Relaxed point defects in PbSr7S8 (P4/mmm)

Each is one defect in a periodic cell, named by the atoms that it adds and removes. Nearby atoms may have rearranged, and its site needn't be the most stable one. Unless it was free, the lattice is the bulk crystal's, which may come from another functional.

S in place of one Sr atom (Pb3S25Sr20, charge +1, atomic moments summing to 0.6 μB), loosely relaxed in r2SCAN+rVV10:
48
Lattice="0 -8.5005 -6.005 8.5005 0 -6.005 8.5005 -8.5005 6.005" pbc="T T T"
Sr 10.605 -10.629 -8.999
S 8.512 -8.505 -9.002
Sr 6.421 -6.436 -8.945
Sr 12.717 -12.777 -6.071
S 14.828 -14.862 -5.955
S 10.678 -10.711 -6.001
S 6.351 -10.646 -5.997
Sr 4.298 -8.497 -6.008
Pb 8.433 -8.454 -6.012
Sr 12.698 -8.515 -6.018
S 6.449 -6.472 -6.019
S 10.625 -6.359 -5.996
Sr 8.445 -4.258 -6
Pb 8.499 -0.08 -5.957
Sr 10.553 -14.935 -3.078
Sr 10.538 -10.573 -3.087
Sr 6.323 -6.338 -3.065
S 8.493 -12.76 -2.997
Sr 6.348 -10.608 -3.01
Sr 14.911 -10.578 -2.966
S 4.221 -8.495 -3.019
S 8.456 -8.492 -2.963
S 12.72 -8.53 -2.995
Sr 10.582 -6.386 -3.019
Sr 2.154 -6.339 -2.961
S 8.487 -4.255 -3.008
S 12.757 -4.281 -2.989
Sr 6.343 -2.169 -3.027
S 4.237 -4.255 -2.891
Sr 2.17 -2.187 -2.943
S 12.709 -12.743 -2.747
S 11.935 -12.794 -0.608
S 10.76 -14.622 -0.068
S 10.856 -10.958 -0.073
Sr 8.379 -12.749 -0.005
S 6.313 -10.647 0.029
S 15.062 -10.432 0
Sr 12.798 -8.506 -0.005
Pb 8.375 -8.43 -0.015
S 6.441 -6.469 0.017
S 10.62 -6.398 -0.01
Sr 4.244 -4.261 0.022
Sr 8.487 -4.233 -0.027
S 2.129 -2.128 0.015
S 8.478 -12.744 2.97
S 8.511 -8.527 2.996
S 12.715 -8.49 2.984
Sr 6.368 -6.408 3.028

S in place of one Sr atom (Pb3S25Sr20, charge +3, atomic moments summing to 0.6 μB), relaxed in r2SCAN+rVV10:
48
Lattice="0 -8.5005 -6.005 8.5005 0 -6.005 8.5005 -8.5005 6.005" pbc="T T T"
S 8.859 -8.038 -9.131
Sr 10.682 -10.593 -9.026
S 14.868 -14.881 -5.995
Sr 12.715 -12.738 -6.025
S 6.429 -10.56 -6.03
S 10.537 -10.549 -6.004
S 6.41 -6.406 -6.034
Sr 4.277 -8.548 -5.938
S 10.519 -6.432 -5.934
Sr 8.53 -4.291 -5.933
Sr 4.274 -4.211 -5.931
Pb 8.56 -8.438 -5.76
S 2.047 -6.355 -5.512
S 1.627 -6.403 -3.422
Sr 10.587 -14.878 -3.116
S 0.37 -4.727 -3.099
S 12.734 -16.977 -2.977
Sr 14.766 -14.884 -3.014
S 8.511 -12.79 -3.005
S 12.736 -12.767 -2.954
Sr 6.35 -10.632 -3.008
Sr 10.591 -10.62 -2.981
Sr 14.707 -10.513 -3.045
S 4.28 -8.546 -3.035
S 8.474 -8.48 -3.029
S 12.698 -8.481 -3.01
Sr 6.278 -6.361 -2.981
Sr 10.602 -6.33 -2.967
S 4.298 -4.164 -3.013
S 8.483 -4.174 -3.007
Sr 2.19 -2.125 -3.019
Sr 6.337 -2.14 -2.996
Pb 16.875 -8.612 -0.204
Sr 8.419 -12.686 -0.098
Sr 4.191 -8.443 -0.082
S 10.608 -10.662 0.012
S 6.336 -10.63 0.027
S 14.918 -10.612 -0.047
Pb 8.434 -8.487 0
Sr 12.696 -8.48 -0.022
S 6.362 -6.377 0.006
S 10.591 -6.358 0.011
Sr 4.191 -4.298 -0.048
Sr 8.46 -4.24 -0.026
S 2.06 -2.105 -0.042
S 8.483 -8.558 2.971
Sr 6.321 -6.357 2.983
S 4.233 -4.237 2.983

S in place of one Sr atom (Pb3S25Sr20, charge -1, atomic moments summing to 0.6 μB), loosely relaxed in r2SCAN+rVV10:
48
Lattice="0 -8.5005 -6.005 8.5005 0 -6.005 8.5005 -8.5005 6.005" pbc="T T T"
Sr 10.599 -10.58 -9.004
S 8.475 -8.477 -8.976
Sr 12.755 -12.746 -6.06
S 14.852 -14.855 -5.992
Sr 8.489 -12.736 -5.994
S 6.365 -10.602 -6
S 10.658 -10.641 -6
Pb 8.504 -8.493 -5.998
Sr 4.279 -8.436 -6.042
S 6.551 -6.489 -5.97
S 10.63 -6.348 -5.977
Sr 8.469 -4.229 -5.994
S 1.992 -6.437 -5.949
S 12.773 -12.666 -3.166
Sr 10.667 -14.869 -3.029
S 4.242 -12.72 -3.004
S 8.514 -12.745 -2.982
S 16.981 -12.744 -2.996
Sr 6.384 -10.586 -3.011
Sr 10.638 -10.619 -2.965
Sr 14.871 -10.605 -2.986
S 4.235 -8.471 -3.016
S 8.494 -8.482 -2.988
S 12.748 -8.474 -3.001
Sr 10.602 -6.369 -3.001
Sr 6.332 -6.316 -3.001
S 8.499 -4.23 -2.991
Sr 6.33 -2.155 -3.032
Sr 14.814 -14.848 -2.949
Sr 2.135 -6.322 -2.93
S 4.226 -4.24 -2.883
S 12.21 -13.95 -0.621
Sr 8.482 -12.672 0.015
S 6.349 -10.608 -0.015
S 10.499 -10.506 -0.003
S 14.955 -10.537 -0.007
Pb 16.861 -8.616 0.006
Sr 4.249 -8.473 0.008
Pb 8.53 -8.516 0.004
Sr 12.735 -8.545 -0.007
S 6.315 -6.297 0.022
S 10.637 -6.349 -0.01
Sr 4.227 -4.204 0.022
S 2.106 -2.092 0.007
Sr 10.644 -10.649 2.968
S 8.503 -8.485 3.032
S 12.743 -8.528 2.972
Sr 6.386 -6.364 3.008

S in place of one Sr atom (Pb3S25Sr20, charge -3, atomic moments summing to 0.6 μB), relaxed in r2SCAN+rVV10:
48
Lattice="0 -8.5005 -6.005 8.5005 0 -6.005 8.5005 -8.5005 6.005" pbc="T T T"
S 8.121 -8.752 -9.409
Sr 10.601 -10.327 -9.014
Sr 6.531 -6.376 -9.021
S 10.115 -7.469 -8.214
Pb 8.71 -8.281 -6.119
Sr 8.546 -4.23 -6.053
S 14.865 -14.823 -6.041
Sr 8.504 -12.707 -6.033
Sr 12.788 -12.692 -6.007
S 6.365 -10.677 -6.04
S 10.663 -10.651 -5.981
Sr 4.285 -8.468 -5.993
S 6.394 -6.316 -6.044
Sr 4.206 -4.311 -5.979
S 10.695 -6.166 -5.594
S 4.588 -8.628 -3.12
Sr 10.651 -14.898 -3.002
S 8.559 -12.771 -3.008
S 4.295 -12.69 -2.965
S 12.766 -12.748 -3.018
S 16.892 -12.582 -3.024
Sr 6.5 -10.653 -3.046
Sr 10.657 -10.595 -3.013
Sr 14.848 -10.565 -3.03
S 12.748 -8.456 -3.008
Sr 6.368 -6.361 -3.039
S 4.221 -4.28 -3.008
S 8.519 -4.214 -2.987
Sr 6.254 -2.257 -3.012
Sr 2.121 -2.187 -3.015
S 8.576 -8.478 -2.918
Sr 10.638 -6.307 -2.832
Sr 4.076 -8.343 -0.235
S 10.622 -14.896 -0.101
S 14.795 -10.691 -0.056
S 6.373 -10.583 -0.029
S 10.646 -10.627 -0.021
Pb 8.461 -8.51 -0.034
Sr 12.793 -8.501 0.018
S 6.365 -6.351 -0.018
Sr 4.236 -4.215 -0.002
S 2.149 -2.079 -0.025
Sr 8.554 -12.783 0.059
S 10.683 -6.32 0.068
S 8.496 -8.469 2.906
S 12.736 -8.494 2.99
Sr 6.37 -6.353 2.965
Pb 8.535 -8.467 5.917

S in place of one Pb atom (Pb2S25Sr21, charge +2), relaxed in r2SCAN+rVV10:
48
Lattice="0 -8.5005 -6.005 8.5005 0 -6.005 8.5005 -8.5005 6.005" pbc="T T T"
S 8.59 -8.498 -9.623
S 4.261 -8.521 -8.961
S 8.53 -4.28 -8.984
Sr 10.675 -10.673 -8.911
S 14.842 -14.828 -5.983
Sr 12.743 -12.759 -5.989
S 6.359 -10.658 -6.022
S 10.599 -10.597 -5.998
Sr 4.383 -8.506 -6.001
Pb 8.527 -8.521 -5.955
Sr 12.767 -8.507 -5.975
S 1.757 -6.834 -5.961
S 6.321 -6.349 -6.011
S 10.639 -6.313 -5.987
Sr 8.423 -4.269 -5.996
Sr 4.335 -4.16 -5.998
S 6.381 -2.139 -5.988
S 0.461 -8.509 -5.702
S 8.492 -8.495 -3.282
Sr 10.593 -14.916 -3.087
Sr 14.823 -14.831 -3.061
S 8.51 -12.768 -2.986
S 12.71 -12.778 -2.95
Sr 6.392 -10.638 -2.987
Sr 10.624 -10.634 -2.993
Sr 14.894 -10.598 -2.97
S 4.224 -8.497 -3.019
S 12.744 -8.509 -2.998
Sr 6.389 -6.381 -3.003
Sr 10.639 -6.387 -2.989
S 4.213 -4.237 -2.979
S 8.514 -4.226 -3.009
Sr 6.357 -2.155 -3.033
Sr 2.164 -6.335 -2.899
Sr 8.401 -12.738 0.001
S 10.636 -10.708 -0.008
S 6.343 -10.634 0.012
Sr 12.806 -8.488 -0.009
S 6.393 -6.391 0.001
S 10.634 -6.381 -0.012
Sr 4.366 -4.35 0.025
Sr 8.517 -4.271 0.014
S 1.753 -1.662 0.04
Pb 8.499 -8.518 0.055
S 8.514 -8.512 2.82
Sr 10.58 -10.59 2.901
S 4.238 -4.227 2.963
Sr 6.401 -6.416 3.061

S in place of one Pb atom (Pb2S25Sr21, charge +1, atomic moments summing to 0.6 μB), loosely relaxed in r2SCAN+rVV10:
48
Lattice="0 -8.5005 -6.005 8.5005 0 -6.005 8.5005 -8.5005 6.005" pbc="T T T"
S 8.647 -8.501 -9.554
S 4.251 -8.513 -8.979
S 8.504 -4.28 -8.996
Sr 10.686 -10.688 -8.936
S 14.787 -14.808 -5.997
Sr 12.721 -12.757 -5.991
S 6.364 -10.64 -6.031
S 10.592 -10.605 -6.003
Sr 4.332 -8.51 -6.007
Pb 8.504 -8.505 -5.961
Sr 12.75 -8.494 -5.983
S 1.976 -6.512 -5.966
S 6.325 -6.372 -6.023
S 10.621 -6.317 -5.986
Sr 8.401 -4.257 -6.006
S 6.295 -2.204 -6.001
S 0.832 -8.514 -5.54
S 8.482 -8.495 -3.275
Sr 10.571 -14.913 -3.065
Sr 14.813 -14.832 -3.084
Sr 6.345 -2.149 -3.067
S 8.49 -12.758 -2.999
S 12.696 -12.78 -2.977
Sr 6.381 -10.634 -2.989
Sr 10.611 -10.635 -2.996
Sr 14.873 -10.602 -2.953
S 4.227 -8.495 -3.016
S 12.725 -8.509 -3.006
Sr 6.378 -6.376 -3.001
Sr 10.624 -6.387 -2.989
S 4.222 -4.227 -2.979
S 8.499 -4.226 -3.007
Sr 2.17 -6.316 -2.913
Sr 8.384 -12.751 -0.005
Sr 12.744 -12.727 -0.001
S 10.592 -10.676 -0.01
S 6.32 -10.628 0.009
Sr 12.802 -8.507 -0.014
S 6.346 -6.358 0.001
S 10.613 -6.384 -0.012
Sr 4.295 -4.279 0.026
Sr 8.492 -4.272 0.008
S 1.987 -2.003 0.028
Pb 8.482 -8.517 0.059
S 8.499 -8.517 2.801
Sr 10.57 -10.593 2.925
S 4.247 -4.249 2.982
Sr 6.391 -6.418 3.059

Sr in place of one S atom (Pb3S23Sr22, charge +2), loosely relaxed in r2SCAN+rVV10:
48
Lattice="0 -8.5005 -6.005 8.5005 0 -6.005 8.5005 -8.5005 6.005" pbc="T T T"
Sr 7.109 -8.524 -10.164
Sr 10.684 -10.695 -8.967
S 4.456 -8.515 -9.013
Pb 8.503 -8.535 -6.392
S 2.232 -6.395 -6.073
Sr 8.524 -12.775 -5.961
Sr 12.74 -12.709 -5.998
S 10.615 -10.622 -6.036
Sr 4.432 -8.506 -5.972
Sr 12.741 -8.511 -6.004
S 10.608 -6.395 -6.016
S 6.354 -6.259 -5.955
Sr 8.54 -4.255 -5.959
S 6.344 -10.745 -5.949
S 6.375 -2.133 -5.891
S 14.872 -14.868 -5.83
Sr 10.695 -14.773 -3.071
Sr 2.182 -2.169 -3.058
S 8.514 -12.779 -2.961
S 12.677 -12.54 -2.956
Sr 6.402 -10.634 -2.975
Sr 10.54 -10.542 -3.039
Sr 14.909 -10.502 -2.983
S 4.219 -8.538 -3.01
S 12.775 -8.474 -3.002
Sr 2.085 -6.452 -2.96
Sr 6.394 -6.496 -2.977
Sr 10.589 -6.419 -3.018
S 4.127 -4.429 -2.964
S 8.512 -4.27 -2.987
S 12.753 -4.282 -2.962
S 0.027 -4.21 -2.977
Sr 14.698 -14.394 -2.776
S 8.475 -8.503 -2.781
Sr 6.19 -2.613 -2.748
Pb 8.461 -8.491 -0.069
Sr 12.611 -8.487 -0.082
S 2.237 -2.102 -0.059
Sr 8.498 -12.729 0.012
S 6.367 -10.64 0.039
S 10.619 -10.641 0.004
S 6.369 -6.379 0.036
S 10.655 -6.336 -0.006
Sr 12.715 -12.695 0.059
Sr 4.231 -4.36 0.086
S 8.684 -8.466 3.03
Sr 6.387 -6.36 3.043
Pb 9.061 -8.493 5.569

Sr in place of one S atom (Pb3S23Sr22, charge +4), loosely relaxed in r2SCAN+rVV10:
48
Lattice="0 -8.5005 -6.005 8.5005 0 -6.005 8.5005 -8.5005 6.005" pbc="T T T"
Sr 7.127 -8.527 -10.237
Sr 10.799 -10.786 -8.966
S 4.532 -8.523 -9.006
S 8.523 -4.296 -8.976
S 2.199 -6.424 -6.061
Sr 8.515 -12.764 -5.952
Sr 12.748 -12.706 -5.974
S 10.589 -10.582 -6.026
Sr 4.4 -8.502 -5.962
Sr 12.76 -8.51 -5.982
S 10.592 -6.405 -5.986
Sr 8.525 -4.237 -5.954
S 6.367 -10.696 -5.924
Pb 8.538 -8.515 -5.909
S 6.371 -6.288 -5.941
S 6.36 -2.117 -5.889
S 14.861 -14.897 -5.82
S 8.477 -8.485 -3.174
Sr 10.68 -14.762 -3.081
Sr 2.165 -2.194 -3.072
S 8.512 -12.776 -2.959
S 12.658 -12.542 -2.957
Sr 6.391 -10.667 -2.953
Sr 10.565 -10.57 -3.017
Sr 14.885 -10.516 -2.98
S 4.18 -8.529 -2.994
S 12.759 -8.473 -2.998
Sr 6.367 -6.453 -2.973
Sr 10.629 -6.374 -2.992
S 4.122 -4.42 -2.954
S 12.795 -4.306 -2.954
S 8.517 -4.174 -2.982
Sr 2.15 -6.391 -2.947
Sr 14.633 -14.39 -2.773
Sr 6.141 -2.606 -2.736
Pb 8.478 -8.492 -0.092
Sr 12.585 -8.488 -0.089
S 2.213 -2.089 -0.051
Sr 8.485 -12.751 0.011
S 6.395 -10.618 0.041
S 10.592 -10.641 0.005
S 6.397 -6.396 0.021
S 10.634 -6.333 -0.013
Sr 12.703 -12.699 0.055
Sr 4.253 -4.358 0.097
S 8.672 -8.49 2.867
Sr 6.401 -6.384 3.042
Pb 9.052 -8.501 5.439

Sr in place of one S atom (Pb3S23Sr22, charge -2), loosely relaxed in r2SCAN+rVV10:
48
Lattice="0 -8.5005 -6.005 8.5005 0 -6.005 8.5005 -8.5005 6.005" pbc="T T T"
Sr 7.415 -8.392 -10.572
Sr 10.648 -10.58 -9.122
S 4.507 -8.491 -9.057
S 8.464 -4.253 -8.979
Pb 8.415 -8.515 -6.446
Pb 1.384 -8.561 -6.171
S 10.565 -10.617 -6.069
S 10.594 -6.478 -6.051
Sr 8.506 -12.785 -5.958
Sr 12.641 -12.687 -5.982
Sr 4.435 -8.512 -5.974
Sr 12.709 -8.537 -5.997
Sr 8.501 -4.261 -5.985
S 14.693 -14.724 -5.88
S 6.346 -10.789 -5.944
S 6.337 -6.254 -5.949
S 6.302 -2.095 -5.904
Sr 2.108 -6.478 -3.066
S 8.486 -12.78 -2.959
S 12.633 -12.6 -2.959
Sr 6.398 -10.635 -2.971
Sr 10.519 -10.566 -3.003
S 4.327 -8.529 -2.955
S 8.477 -8.504 -2.958
S 12.714 -8.483 -2.983
Sr 6.409 -6.451 -2.992
Sr 10.557 -6.409 -3.018
S 8.491 -4.248 -2.971
Sr 14.892 -10.531 -2.935
S 4.201 -4.363 -2.946
S 12.746 -4.292 -2.95
Sr 2.084 -2.041 -2.87
Sr 10.574 -14.983 -2.84
Sr 14.65 -14.527 -2.795
Sr 6.223 -2.413 -2.794
S 10.742 -14.427 0.045
Sr 8.469 -12.707 0.041
S 6.301 -10.647 0.039
Pb 8.437 -8.526 -0.008
Sr 12.599 -8.47 -0.013
S 6.396 -6.451 0.04
S 10.602 -6.343 0.047
S 2.324 -2.644 0.013
Sr 12.755 -12.599 0.094
S 10.595 -10.571 0.056
Sr 4.313 -4.484 0.072
S 8.412 -8.497 2.757
Sr 6.396 -6.413 3.087

Sr in place of one S atom (Pb3S23Sr22, charge -4), loosely relaxed in r2SCAN+rVV10:
48
Lattice="0 -8.5005 -6.005 8.5005 0 -6.005 8.5005 -8.5005 6.005" pbc="T T T"
Sr 7.382 -8.438 -10.506
Sr 10.648 -10.602 -9.106
S 4.467 -8.494 -9.052
Pb 8.348 -8.597 -6.632
Pb 1.361 -8.569 -6.166
S 10.591 -10.633 -6.079
Sr 8.503 -12.761 -5.963
Sr 12.662 -12.699 -5.975
Sr 4.463 -8.545 -5.965
Sr 12.695 -8.528 -5.99
S 10.602 -6.462 -6
S 6.337 -6.25 -5.96
Sr 8.522 -4.268 -5.977
S 14.728 -14.738 -5.873
S 6.307 -10.839 -5.889
S 6.284 -2.127 -5.898
Sr 2.119 -6.433 -3.057
S 16.959 -12.681 -2.955
S 12.645 -12.608 -2.963
Sr 6.388 -10.637 -2.97
Sr 10.529 -10.56 -3.026
Sr 14.879 -10.523 -2.951
S 4.323 -8.525 -2.953
S 8.488 -8.497 -2.98
S 12.715 -8.477 -2.964
Sr 6.415 -6.453 -3
Sr 10.574 -6.397 -3.017
S 8.487 -4.259 -2.979
Sr 10.58 -14.966 -2.854
S 8.491 -12.761 -2.946
S 4.202 -4.362 -2.942
S 12.764 -4.306 -2.935
Sr 2.089 -2.03 -2.866
Sr 14.677 -14.539 -2.797
Sr 6.219 -2.416 -2.784
S 10.709 -14.421 0.047
S 6.297 -10.631 0.047
S 10.609 -10.565 0.043
Pb 8.457 -8.511 -0.03
Sr 12.62 -8.45 -0.011
S 6.396 -6.448 0.031
S 2.34 -2.619 0.027
Sr 8.456 -12.683 0.053
Sr 12.748 -12.618 0.083
S 10.592 -6.341 0.058
Sr 4.306 -4.484 0.059
S 8.417 -8.48 2.734
Sr 6.399 -6.408 3.098

Sr in place of one S atom (Pb3S23Sr22, charge +3, atomic moments summing to 0.3 μB), loosely relaxed in r2SCAN+rVV10:
48
Lattice="0 -8.5005 -6.005 8.5005 0 -6.005 8.5005 -8.5005 6.005" pbc="T T T"
Sr 7.116 -8.514 -10.219
S 12.758 -12.778 -8.967
Sr 10.712 -10.709 -8.959
S 4.492 -8.517 -9.007
Pb 8.537 -8.524 -6.056
S 2.213 -6.41 -6.069
Sr 8.518 -12.772 -5.952
Sr 12.742 -12.701 -5.988
S 10.596 -10.597 -6.011
Sr 4.408 -8.504 -5.961
Sr 12.751 -8.509 -5.991
S 10.598 -6.403 -5.986
Sr 8.533 -4.245 -5.951
S 6.364 -10.711 -5.927
S 6.371 -6.286 -5.934
Sr 4.213 -4.203 -5.943
S 6.368 -2.132 -5.895
S 14.855 -14.867 -5.837
Sr 10.689 -14.774 -3.078
S 8.474 -8.494 -3.056
Sr 2.179 -2.184 -3.07
S 8.515 -12.779 -2.959
S 12.675 -12.552 -2.958
Sr 6.388 -10.657 -2.957
Sr 10.559 -10.563 -3.017
Sr 14.9 -10.514 -2.982
S 4.21 -8.535 -2.995
S 12.769 -8.473 -2.998
Sr 6.373 -6.466 -2.967
Sr 10.614 -6.388 -2.999
S 4.123 -4.428 -2.953
S 0.029 -4.247 -2.972
S 8.513 -4.233 -2.977
Sr 2.102 -6.446 -2.949
Sr 14.682 -14.402 -2.762
Sr 6.173 -2.602 -2.742
Pb 8.473 -8.491 -0.133
Sr 12.598 -8.491 -0.083
S 2.226 -2.098 -0.06
Sr 8.488 -12.741 0.012
S 6.385 -10.619 0.038
S 10.607 -10.645 -0.001
S 6.388 -6.394 0.032
S 10.643 -6.335 -0.014
Sr 4.243 -4.356 0.091
S 8.674 -8.48 2.914
Sr 6.389 -6.363 3.046
Pb 9.062 -8.509 5.474

Sr in place of one S atom (Pb3S23Sr22, charge +1, atomic moments summing to 0.3 μB), loosely relaxed in r2SCAN+rVV10:
48
Lattice="0 -8.5005 -6.005 8.5005 0 -6.005 8.5005 -8.5005 6.005" pbc="T T T"
Sr 7.428 -8.446 -10.642
S 4.604 -8.49 -9.077
S 12.747 -12.794 -8.931
Sr 10.697 -10.712 -8.947
S 8.507 -4.236 -8.945
Pb 8.492 -8.512 -6.086
Sr 12.686 -12.699 -5.952
S 10.571 -10.607 -5.981
Sr 4.333 -8.507 -6.014
Sr 12.73 -8.517 -5.971
S 10.599 -6.412 -5.958
S 14.749 -14.758 -5.875
Sr 8.491 -12.781 -5.928
S 6.356 -10.698 -5.919
S 6.348 -6.309 -5.922
S 2.219 -6.201 -5.858
Sr 4.214 -4.18 -5.92
Sr 8.51 -4.235 -5.938
S 6.304 -2.172 -5.897
S 8.455 -8.504 -3.216
Sr 10.665 -14.886 -2.999
Sr 10.543 -10.587 -2.981
S 4.207 -8.524 -2.98
S 12.718 -8.493 -2.976
Sr 6.366 -6.445 -2.969
Sr 10.589 -6.403 -2.97
Sr 2.168 -2.108 -3.016
S 8.501 -12.792 -2.937
S 12.647 -12.622 -2.941
Sr 6.372 -10.655 -2.948
Sr 14.872 -10.546 -2.939
Sr 2.134 -6.377 -2.917
S 4.181 -4.339 -2.912
S 8.489 -4.247 -2.939
Sr 14.693 -14.507 -2.784
Sr 6.231 -2.438 -2.785
Pb 1.122 -0.038 -0.796
Pb 8.423 -8.504 -0.085
Sr 8.475 -12.734 0.049
S 6.329 -10.639 0.04
S 10.595 -10.618 0.028
Sr 12.601 -8.482 -0.04
S 6.372 -6.41 0.03
S 10.605 -6.347 0.025
Sr 4.282 -4.38 0.112
S 2.288 -2.353 0.14
S 8.407 -8.499 2.645
Sr 6.377 -6.4 3.079

Sr in place of one S atom (Pb3S23Sr22, charge -1, atomic moments summing to 0.4 μB), loosely relaxed in r2SCAN+rVV10:
48
Lattice="0 -8.5005 -6.005 8.5005 0 -6.005 8.5005 -8.5005 6.005" pbc="T T T"
Sr 7.422 -8.41 -10.54
Sr 10.64 -10.629 -9.068
S 4.546 -8.489 -9.07
S 8.484 -4.24 -8.97
Pb 1.266 -8.549 -6.414
Pb 8.445 -8.513 -6.42
S 10.568 -10.624 -6.054
Sr 12.663 -12.691 -5.977
Sr 4.38 -8.513 -6.001
Sr 12.707 -8.534 -5.998
S 10.6 -6.455 -6.036
Sr 8.508 -4.278 -5.968
S 14.732 -14.741 -5.872
Sr 8.497 -12.782 -5.949
S 6.331 -10.76 -5.942
S 6.321 -6.275 -5.948
S 6.335 -2.121 -5.896
S 8.492 -12.778 -2.957
S 12.639 -12.598 -2.952
Sr 6.389 -10.638 -2.973
Sr 10.519 -10.562 -3.007
S 4.269 -8.535 -2.986
S 12.717 -8.483 -2.986
Sr 6.394 -6.465 -2.991
Sr 2.103 -6.45 -3.025
Sr 10.556 -6.416 -3.014
S 8.483 -4.264 -2.961
Sr 10.619 -14.931 -2.907
Sr 14.891 -10.529 -2.94
S 8.462 -8.508 -2.891
S 4.192 -4.361 -2.939
S 12.738 -4.292 -2.939
Sr 2.13 -2.071 -2.926
Sr 14.67 -14.512 -2.794
Sr 6.232 -2.429 -2.79
Sr 8.471 -12.697 0.038
S 6.306 -10.638 0.04
S 10.607 -10.584 0.048
Pb 8.436 -8.514 -0.005
Sr 12.608 -8.472 -0.027
S 6.386 -6.444 0.039
S 10.61 -6.343 0.041
S 2.311 -2.568 0.041
S 10.736 -14.494 0.059
Sr 12.752 -12.614 0.088
Sr 4.304 -4.459 0.086
S 8.432 -8.489 2.835
Sr 6.391 -6.401 3.087

Pb in place of one Sr atom (Pb7S48Sr41, charge +2), relaxed in r2SCAN+rVV10:
96
Lattice="-8.5005 8.5005 6.005 -8.5005 -8.5005 6.005 8.5005 8.5005 12.0099" pbc="T T T"
Sr -2.118 -2.118 3.008
S -4.259 -0.02 3.009
S -0.01 -0.01 3.003
Sr -2.137 2.118 2.999
S -6.198 -6.196 5.997
S -6.185 -2.34 5.997
Sr -4.259 0.015 6.005
S -6.389 2.107 6.003
S -2.133 2.106 6.007
S 2.062 2.077 6
Sr -8.467 4.246 5.999
Sr -4.26 4.241 6.005
Sr -0.05 4.237 6.012
Sr 4.236 4.24 6.018
S -6.386 6.374 6.004
S -2.129 6.373 6.008
S -4.271 -4.262 8.906
S -8.493 -4.259 9.002
Sr -10.637 -2.135 9.006
Sr -6.397 -2.119 9.001
S -12.755 0.004 9.015
S -8.509 -0.01 9.008
S -4.26 -0.021 9.001
Sr -10.618 2.102 9.013
Sr -6.382 2.116 9.01
Sr -2.125 2.119 9.016
Sr 2.108 2.106 9.032
S -8.522 4.242 9.014
S -4.258 4.239 9.008
S 0.005 4.242 9.004
S 4.244 4.244 9.007
Sr -6.379 6.366 9.01
Sr -2.127 6.361 9.016
Sr 2.11 6.378 9.032
S -4.256 8.503 9.001
S -0.008 8.491 8.993
Sr -6.399 10.598 8.999
S -12.748 4.241 9.111
S -2.169 -2.155 12.001
S -6.446 -2.091 12.005
Pb -8.442 -0.079 12.023
Sr -12.762 -0.038 12.01
Sr -4.245 0.014 12.014
S -6.393 2.104 12.01
S -2.131 2.12 12.01
S -10.837 2.316 12.018
Pb -12.76 4.239 12.01
Sr -8.479 4.241 12.016
Sr -4.257 4.24 12.013
Sr -0.011 4.242 12.009
S -10.823 6.174 12.017
S 2.155 6.346 12.021
S -6.393 6.374 12.011
S -2.132 6.361 12.01
Pb 8.433 8.432 11.998
Sr -4.249 8.466 12.015
Pb -0.008 8.489 12.01
Sr 4.234 8.515 12.004
Pb -8.439 8.559 12.022
S -2.17 10.637 11.999
S 2.115 10.62 12.009
Sr -2.121 -2.121 14.987
S -4.256 -0.021 15.011
S -0.008 -0.007 15.026
Sr -10.622 2.107 15.033
Sr -6.378 2.11 15.017
Sr -2.135 2.114 15.006
Sr 2.106 2.108 14.992
S -8.516 4.239 15.003
S -4.259 4.24 15.012
S 0.001 4.244 15.02
Sr -10.622 6.374 15.032
Sr -6.378 6.37 15.019
Sr -2.138 6.369 15.006
Sr 2.106 6.375 14.992
S -8.508 8.491 15
S -4.257 8.506 15.014
S -0.009 8.492 15.028
Sr -2.123 10.61 14.986
Sr 2.11 10.621 15.003
S -0.02 12.743 15.016
S 4.24 12.743 15.012
S -2.124 2.105 18.014
Sr -8.506 4.242 18.015
Sr -4.26 4.241 18.011
Sr -0.041 4.238 18.008
S -6.384 6.363 18.016
S -2.126 6.378 18.015
Pb -8.507 8.492 18.017
Sr -4.272 8.471 18.011
Pb -0.075 8.557 18.003
S -6.348 10.64 18.024
S -2.069 10.573 18.019
Sr -4.249 12.743 18.003
S -2.071 14.912 18.019
Sr -6.39 6.366 21.01
